Relaxed structures from a DFT study of one Li atom on free-standing graphene with a divacancy whose 4 rim atoms are replaced by O

They can include metastable forms and reference structures, such as a clean host or a free molecule. Learned potentials proposed many of the starting structures, and made any amorphous part.

A slab (C66LiO4), relaxed in r2SCAN+rVV10:
71
Lattice="14.7285 0 0 -7.3642 12.7552 0 0 0 14" pbc="T T F"
Li -0.001 0 6.968
C 9.219 0.345 7.009
C 11.67 0.305 7.005
O 1.842 0.437 7.01
C 4.272 0.374 7.014
C 6.747 0.358 7.013
C 11.752 1.718 7.003
O -0.544 1.815 7.007
C 1.858 1.829 7.02
C 4.308 1.796 7.021
C 6.769 1.77 7.014
C 9.243 1.757 7.006
C 10.487 2.448 7.002
C 0.653 2.524 7.018
C 3.083 2.513 7.026
C 5.532 2.482 7.021
C 8.002 2.472 7.01
C 12.935 2.496 7.004
C -1.814 3.888 7.005
C 0.633 3.928 7.022
C 3.077 3.917 7.032
C 5.536 3.901 7.024
C 7.999 3.885 7.009
C 10.464 3.871 7
C -0.601 4.63 7.013
C 1.851 4.625 7.03
C 4.31 4.613 7.031
C 6.764 4.598 7.017
C 9.224 4.588 7.002
C 11.674 4.598 7
C -3.066 6.023 6.999
C -0.618 6.033 7.013
C 1.838 6.041 7.03
C 4.299 6.021 7.031
C 6.753 6.009 7.016
C 9.215 6.007 7
C -1.854 6.748 7.005
C 0.608 6.746 7.022
C 3.063 6.735 7.032
C 5.523 6.715 7.024
C 7.98 6.723 7.006
C 10.427 6.732 6.998
C 3.051 8.142 7.028
C 5.51 8.131 7.021
C 7.963 8.125 7.005
C -4.313 8.158 6.998
C -1.862 8.167 7.005
C 0.598 8.158 7.02
C 4.284 8.838 7.024
C 6.728 8.828 7.012
C -3.102 8.884 7.001
C -0.638 8.871 7.012
C 1.826 8.854 7.023
C 9.176 8.868 6.999
C 4.279 10.242 7.018
C 6.709 10.231 7.009
C -5.574 10.26 7
C -3.126 10.308 7.004
C -0.64 10.283 7.011
C 1.83 10.274 7.018
C 5.504 10.927 7.011
O 7.906 10.941 6.999
C -4.391 11.038 7.004
C -1.881 10.999 7.009
C 0.593 10.985 7.014
C 3.053 10.96 7.015
O 5.52 12.318 7.002
C -1.858 12.41 7.012
C 0.614 12.398 7.012
C 3.09 12.382 7.009
C -4.309 12.451 7.009

A slab (C66LiO4), relaxed in r2SCAN+rVV10:
71
Lattice="14.7285 0 0 -7.3642 12.7552 0 0 0 14" pbc="T T F"
C 9.219 0.345 6.969
C 11.67 0.305 6.976
O 1.841 0.437 6.977
C 4.272 0.374 6.968
C 6.747 0.358 6.965
C 11.752 1.718 6.972
O -0.544 1.815 6.977
C 1.857 1.829 6.97
C 4.308 1.796 6.966
C 6.769 1.77 6.963
C 9.243 1.757 6.966
C 10.487 2.448 6.967
C 0.652 2.524 6.969
C 3.083 2.513 6.966
C 5.531 2.482 6.962
C 8.002 2.472 6.962
C 12.935 2.496 6.972
C -1.814 3.888 6.966
C 0.633 3.928 6.965
C 3.077 3.917 6.961
C 5.536 3.901 6.958
C 7.999 3.885 6.958
C 10.464 3.871 6.962
C -0.601 4.63 6.963
C 1.851 4.625 6.961
C 4.31 4.613 6.958
C 6.764 4.598 6.956
C 9.223 4.588 6.958
C 11.674 4.598 6.962
C -3.066 6.023 6.958
C -0.618 6.033 6.959
C 1.838 6.041 6.958
C 4.299 6.021 6.956
C 6.753 6.01 6.956
C 9.215 6.007 6.957
C -1.853 6.748 6.958
C 0.608 6.746 6.958
C 3.063 6.735 6.957
C 5.523 6.715 6.956
C 7.98 6.723 6.958
C 10.427 6.732 6.958
C 3.051 8.142 6.96
C 5.51 8.131 6.961
C 7.962 8.125 6.963
C -4.313 8.158 6.96
C -1.862 8.167 6.958
C 0.598 8.158 6.958
C 4.284 8.838 6.963
C 6.728 8.828 6.965
C -3.103 8.884 6.96
C -0.638 8.871 6.958
C 1.826 8.854 6.961
C 9.176 8.868 6.965
C 4.279 10.243 6.97
C 6.709 10.231 6.972
C -5.574 10.26 6.971
C -3.126 10.308 6.964
C -0.641 10.283 6.962
C 1.83 10.274 6.965
C 5.504 10.927 6.974
O 7.906 10.941 6.982
C -4.391 11.038 6.969
C -1.881 10.999 6.964
C 0.593 10.986 6.965
C 3.053 10.96 6.971
O 5.52 12.319 6.982
C -1.858 12.41 6.966
C 0.614 12.398 6.966
C 3.09 12.382 6.973
C -4.308 12.451 6.972
Li -7.364 12.754 7.044

A slab (C66O4), relaxed in r2SCAN+rVV10:
70
Lattice="14.7285 0 0 -7.3642 12.7552 0 0 0 14" pbc="T T F"
C 11.698 0.324 0.036
O 1.871 0.434 0.013
C 4.286 0.394 0.017
C 6.761 0.381 0.026
C 9.234 0.377 0.035
C 11.761 1.748 0.026
O -0.562 1.838 0.016
C 1.853 1.812 0.011
C 4.309 1.82 0.011
C 6.776 1.799 0.02
C 9.252 1.787 0.027
C 0.64 2.513 0.012
C 3.079 2.522 0.008
C 5.538 2.51 0.014
C 8.009 2.5 0.022
C 10.499 2.477 0.024
C 12.963 2.515 0.018
C -1.804 3.91 0.015
C 0.642 3.929 0.012
C 3.085 3.935 0.011
C 5.543 3.928 0.016
C 8.004 3.917 0.021
C 10.473 3.901 0.02
C -0.581 4.644 0.015
C 1.863 4.64 0.014
C 4.317 4.635 0.017
C 6.772 4.628 0.021
C 9.233 4.622 0.022
C 11.685 4.622 0.018
C -3.053 6.047 0.021
C 4.31 6.05 0.027
C 6.764 6.043 0.028
C 9.224 6.04 0.026
C -0.598 6.053 0.021
C 1.853 6.058 0.023
C -1.833 6.769 0.024
C 0.628 6.766 0.027
C 3.082 6.759 0.031
C 5.539 6.751 0.033
C 7.99 6.756 0.031
C 10.445 6.762 0.026
C -4.293 8.187 0.03
C -1.842 8.187 0.03
C 0.619 8.181 0.036
C 3.075 8.174 0.041
C 5.529 8.169 0.041
C 7.973 8.166 0.037
C -3.081 8.908 0.031
C -0.612 8.892 0.035
C 1.849 8.881 0.042
C 4.307 8.874 0.044
C 6.75 8.88 0.042
C 9.196 8.899 0.035
C -5.571 10.294 0.035
C -3.107 10.332 0.031
C -0.617 10.309 0.037
C 1.854 10.299 0.045
C 4.313 10.287 0.046
C 6.751 10.296 0.044
C -1.861 11.022 0.031
C 0.616 11.01 0.041
C 3.083 10.989 0.046
C 5.539 10.997 0.044
O 7.954 10.971 0.041
C -4.369 11.061 0.029
C -1.842 12.432 0.025
C 0.631 12.428 0.035
C 3.106 12.415 0.041
O 5.521 12.375 0.04
C -4.306 12.485 0.02
